Relaxed crystal structures

K2CdBr2Cl2 (Ama2), relaxed in r2SCAN+rVV10:
{"group": "Ama2", "cell": {"a": 10.417, "b": 10.891, "c": 7.821}, "sites": [["K", "4a", 0, 0, 0], ["K", "4b", 0.25, 0.2153, 0.445], ["Cd", "4b", 0.25, 0.2671, 0.9599], ["Br", "4b", 0.25, 0.0586, 0.7843], ["Br", "4b", 0.25, 0.4479, 0.7454], ["Cl", "8c", 0.0552, 0.2636, 0.1432]]}

K2CdPb (Cmcm), relaxed in r2SCAN+rVV10:
{"group": "Cmcm", "cell": {"a": 10.895, "b": 8.582, "c": 6.422}, "sites": [["K", "8g", 0.1738, 0.3544, 0.25], ["Cd", "4a", 0, 0, 0], ["Pb", "4c", 0, 0.726, 0.25]]}

KCdCl3 (Pnma), relaxed in r2SCAN+rVV10:
{"group": "Pnma", "cell": {"a": 7.335, "b": 10.105, "c": 6.966}, "sites": [["K", "4c", 0.0776, 0.25, 0.974], ["Cd", "4b", 0, 0, 0.5], ["Cl", "4c", 0.4853, 0.25, 0.0927], ["Cl", "8d", 0.3046, 0.0452, 0.6915]]}

KCdCl3 (R-3), relaxed in r2SCAN+rVV10:
{"group": "R-3", "cell": {"a": 6.97, "c": 20.143}, "sites": [["K", "6c", 0, 0, 0.3585], ["Cd", "6c", 0, 0, 0.162], ["Cl", "18f", 0.3262, 0.0513, 0.2424]]}

KCdWTe2Cl3 (P3), relaxed in r2SCAN+rVV10:
{"group": "P3", "cell": {"a": 7.048, "c": 20.46}, "sites": [["W", "1a", 0, 0, 0], ["W", "3d", 0.5015, 0.0026, -0.0009], ["Te", "1c", "2/3", "1/3", 0.0882], ["Te", "3d", 0.1664, 0.3349, 0.0875], ["Te", "1c", "2/3", "1/3", 0.9099], ["Te", "3d", 0.167, 0.3329, 0.9115], ["K", "1b", "1/3", "2/3", 0.2842], ["Cl", "3d", 0.34, 0.2561, 0.255], ["Cd", "1a", 0, 0, 0.3232], ["Cd", "1c", "2/3", "1/3", 0.3316], ["Cl", "3d", 0.3259, 0.0164, 0.4005], ["K", "1b", "1/3", "2/3", 0.4874], ["K", "1a", 0, 0, 0.5117], ["Cl", "3d", 0.0051, 0.6392, 0.5924], ["Cd", "1c", "2/3", "1/3", 0.6627], ["Cd", "1b", "1/3", "2/3", 0.6702], ["Cl", "3d", 0.9945, 0.4191, 0.7405], ["K", "1a", 0, 0, 0.7539]]}

K2Cd2W2Te4Br3Cl3 (P3), relaxed in r2SCAN+rVV10:
{"group": "P3", "cell": {"a": 7.142, "c": 20.9}, "sites": [["W", "1a", 0, 0, 0], ["W", "3d", 0.5016, 0.0032, -0.0011], ["Te", "1c", "2/3", "1/3", 0.0856], ["Te", "3d", 0.1668, 0.3349, 0.0845], ["Te", "1c", "2/3", "1/3", 0.9122], ["Te", "3d", 0.1671, 0.3329, 0.9141], ["K", "1b", "1/3", "2/3", 0.2397], ["Br", "3d", 0.3376, 0.2419, 0.2572], ["Cd", "1a", 0, 0, 0.3373], ["Cd", "1c", "2/3", "1/3", 0.3431], ["Cl", "3d", 0.3277, 0.0474, 0.4124], ["K", "1b", "1/3", "2/3", 0.4772], ["K", "1a", 0, 0, 0.5222], ["Cl", "3d", 0.0054, 0.618, 0.5862], ["Cd", "1c", "2/3", "1/3", 0.6558], ["Cd", "1b", "1/3", "2/3", 0.6616], ["Br", "3d", 0.9959, 0.4235, 0.7415], ["K", "1a", 0, 0, 0.763]]}

K5Cu2Cd4W4Te8Cl15 (R3), relaxed in r2SCAN+rVV10:
{"group": "R3", "cell": {"a": 7.167, "c": 66.133}, "sites": [["W", "3a", 0, 0, 0], ["W", "9b", 0.5016, 0.0072, 0.0004], ["Te", "3a", 0, 0, 0.3598], ["Te", "3a", 0, 0, 0.3076], ["Te", "9b", 0.837, 0.6688, 0.0275], ["Te", "9b", 0.8354, 0.6654, 0.9731], ["Cu", "3a", 0, 0, 0.3974], ["Cu", "3a", 0, 0, 0.27], ["K", "3a", 0, 0, 0.086], ["K", "3a", 0, 0, 0.4554], ["K", "3a", 0, 0, 0.8337], ["K", "3a", 0, 0, 0.2118], ["K", "3a", 0, 0, 0.5812], ["Cd", "3a", 0, 0, 0.7655], ["Cd", "3a", 0, 0, 0.1449], ["Cd", "3a", 0, 0, 0.5224], ["Cd", "3a", 0, 0, 0.9019], ["Cl", "9b", 0.4178, -0.0078, 0.0781], ["Cl", "9b", 0.904, 0.6633, 0.1227], ["Cl", "9b", 0.0922, 0.3333, 0.167], ["Cl", "9b", 0.5742, 0.0036, 0.2112], ["Cl", "9b", 0.7584, 0.6752, 0.2558]]}

KCdWTe2Cl3 (R3), relaxed in r2SCAN+rVV10:
{"group": "R3", "cell": {"a": 7.047, "c": 61.227}, "sites": [["W", "3a", 0, 0, 0.3333], ["W", "9b", 0.8346, 0.6693, 0], ["Te", "3a", 0, 0, 0.0298], ["Te", "3a", 0, 0, 0.9702], ["Te", "9b", 0.4993, 0.0001, 0.0294], ["Te", "9b", 0.5009, 0.0002, 0.9706], ["K", "3a", 0, 0, 0.4184], ["Cl", "9b", 0.3374, 0.2451, 0.0856], ["Cd", "3a", 0, 0, 0.1094], ["Cd", "3a", 0, 0, 0.7783], ["Cl", "9b", 0.3279, 0.0249, 0.1349], ["K", "3a", 0, 0, 0.4956], ["K", "3a", 0, 0, 0.1711], ["Cl", "9b", 0.0063, 0.643, 0.1986], ["Cd", "3a", 0, 0, 0.8884], ["Cd", "3a", 0, 0, 0.5576], ["Cl", "9b", 0.9942, 0.4203, 0.2479], ["K", "3a", 0, 0, 0.2478]]}

K4Cd4W3MoTe8Cl12 (R3), relaxed in r2SCAN+rVV10:
{"group": "R3", "cell": {"a": 7.049, "c": 61.235}, "sites": [["Mo", "3a", 0, 0, 0.3332], ["W", "9b", 0.8341, 0.6683, -0.0001], ["Te", "3a", 0, 0, 0.0296], ["Te", "3a", 0, 0, 0.9702], ["Te", "9b", 0.4992, -0.0002, 0.0293], ["Te", "9b", 0.5008, -0.0002, 0.9705], ["K", "3a", 0, 0, 0.4175], ["Cl", "9b", 0.3373, 0.2452, 0.0857], ["Cd", "3a", 0, 0, 0.1095], ["Cd", "3a", 0, 0, 0.7784], ["Cl", "9b", 0.3282, 0.026, 0.1351], ["K", "3a", 0, 0, 0.4956], ["K", "3a", 0, 0, 0.1711], ["Cl", "9b", 0.0066, 0.6444, 0.1988], ["Cd", "3a", 0, 0, 0.8884], ["Cd", "3a", 0, 0, 0.5578], ["Cl", "9b", 0.9939, 0.4198, 0.2479], ["K", "3a", 0, 0, 0.2465]]}

K4Cd4W3MoTe8Cl12 (R3), relaxed in r2SCAN:
{"group": "R3", "cell": {"a": 7.089, "c": 63.043}, "sites": [["Mo", "3a", 0, 0, 0.3334], ["W", "9b", 0.834, 0.668, 0.0001], ["Te", "3a", 0, 0, 0.0288], ["Te", "3a", 0, 0, 0.9714], ["Te", "9b", 0.4996, -0.0001, 0.0285], ["Te", "9b", 0.5004, 0, 0.9716], ["K", "3a", 0, 0, 0.417], ["Cl", "9b", 0.3373, 0.2482, 0.0875], ["Cd", "3a", 0, 0, 0.1108], ["Cd", "3a", 0, 0, 0.7795], ["Cl", "9b", 0.3274, 0.0322, 0.1358], ["K", "3a", 0, 0, 0.4949], ["K", "3a", 0, 0, 0.1721], ["Cl", "9b", 0.0064, 0.6353, 0.198], ["Cd", "3a", 0, 0, 0.8875], ["Cd", "3a", 0, 0, 0.5564], ["Cl", "9b", 0.995, 0.4181, 0.2462], ["K", "3a", 0, 0, 0.2496]]}

K2Cd2W2Te4Br3Cl3 (R3), relaxed in r2SCAN+rVV10:
{"group": "R3", "cell": {"a": 7.099, "c": 62.761}, "sites": [["W", "3a", 0, 0, 0.3333], ["W", "9b", 0.8342, 0.6685, 0], ["Te", "3a", 0, 0, 0.0288], ["Te", "3a", 0, 0, 0.9712], ["Te", "9b", 0.4991, -0.0001, 0.0285], ["Te", "9b", 0.5009, 0, 0.9714], ["K", "3a", 0, 0, 0.4205], ["Cl", "9b", 0.3355, 0.2452, 0.0829], ["Cd", "3a", 0, 0, 0.1059], ["Cd", "3a", 0, 0, 0.7738], ["Br", "9b", 0.3315, 0.0042, 0.132], ["K", "3a", 0, 0, 0.4987], ["K", "3a", 0, 0, 0.168], ["Br", "9b", 0.0029, 0.6633, 0.2014], ["Cd", "3a", 0, 0, 0.8927], ["Cd", "3a", 0, 0, 0.5611], ["Cl", "9b", 0.9957, 0.4201, 0.2505], ["K", "3a", 0, 0, 0.2461]]}

KCdBr3 (R-3), relaxed in r2SCAN+rVV10:
{"group": "R-3", "cell": {"a": 7.31, "c": 21.33}, "sites": [["K", "6c", 0, 0, 0.3546], ["Cd", "6c", 0, 0, 0.164], ["Br", "18f", 0.3296, 0.046, 0.2419]]}

K2Cd2W2Te4I3Cl3 (R3), relaxed in r2SCAN+rVV10:
{"group": "R3", "cell": {"a": 7.196, "c": 65.107}, "sites": [["W", "3a", 0, 0, 0.3333], ["W", "9b", 0.8344, 0.6689, 0], ["Te", "3a", 0, 0, 0.0275], ["Te", "3a", 0, 0, 0.9724], ["Te", "9b", 0.4991, 0, 0.0272], ["Te", "9b", 0.5009, 0, 0.9727], ["K", "3a", 0, 0, 0.4145], ["Cl", "9b", 0.332, 0.2416, 0.0793], ["Cd", "3a", 0, 0, 0.1022], ["Cd", "3a", 0, 0, 0.7685], ["I", "9b", 0.3367, -0.006, 0.1291], ["K", "3a", 0, 0, 0.5006], ["K", "3a", 0, 0, 0.1659], ["I", "9b", -0.0022, 0.6735, 0.2042], ["Cd", "3a", 0, 0, 0.8978], ["Cd", "3a", 0, 0, 0.5646], ["Cl", "9b", 0.999, 0.4239, 0.2539], ["K", "3a", 0, 0, 0.2521]]}

K2Cd2W2Te4Br3Cl3 (P-1), relaxed in r2SCAN+rVV10:
{"group": "P-1", "cell": {"a": 7.014, "b": 7.186, "c": 21.124, "alpha": 95.18, "beta": 83.99, "gamma": 119.33}, "sites": [["W", "2i", 0.2116, 0.1791, 0.0047], ["W", "2i", 0.7133, 0.1779, 0.0054], ["Te", "2i", 0.8921, 0.0954, 0.099], ["Te", "2i", 0.39, 0.0955, 0.0985], ["Te", "2i", 0.3947, 0.5851, 0.0699], ["Te", "2i", 0.8958, 0.5837, 0.0703], ["K", "2i", 0.2364, 0.7885, 0.2586], ["Cl", "2i", 0.2356, 0.3704, 0.2489], ["Cl", "2i", 0.6498, 0.2141, 0.2516], ["Cl", "2i", 0.8112, 0.7893, 0.2499], ["Cd", "2i", 0.885, 0.1331, 0.3184], ["Cd", "2i", 0.5508, 0.4748, 0.323], ["Br", "2i", 0.1983, 0.1589, 0.3973], ["Br", "2i", 0.8631, 0.4763, 0.3959], ["Br", "2i", 0.5386, 0.8194, 0.3966], ["K", "2i", 0.1663, 0.8299, 0.4955]]}

K2Cd2W2Te4Br3Cl3 (P-3), relaxed in r2SCAN+rVV10:
{"group": "P-3", "cell": {"a": 7.098, "c": 41.784}, "sites": [["W", "2d", "1/3", "2/3", 0.0854], ["W", "6g", 0.8338, 0.6658, 0.0852], ["Te", "2d", "1/3", "2/3", 0.958], ["Te", "2d", "1/3", "2/3", 0.8717], ["Te", "6g", 0.1662, 0.3338, 0.0423], ["Te", "6g", 0.1645, 0.3321, 0.1281], ["K", "2c", 0, 0, 0.2178], ["Cl", "6g", 0.0021, 0.58, 0.2102], ["Cd", "2d", "1/3", "2/3", 0.7553], ["Cd", "2d", "1/3", "2/3", 0.2465], ["Br", "6g", 0.9978, 0.3396, 0.2841], ["K", "2c", 0, 0, 0.3333], ["K", "2d", "1/3", "2/3", 0.661], ["Br", "6g", 0.6723, 0.9911, 0.3879], ["Cd", "2d", "1/3", "2/3", 0.423], ["Cd", "2c", 0, 0, 0.4277], ["Cl", "6g", 0.6587, 0.7427, 0.4618], ["K", "2d", "1/3", "2/3", 0.5207]]}
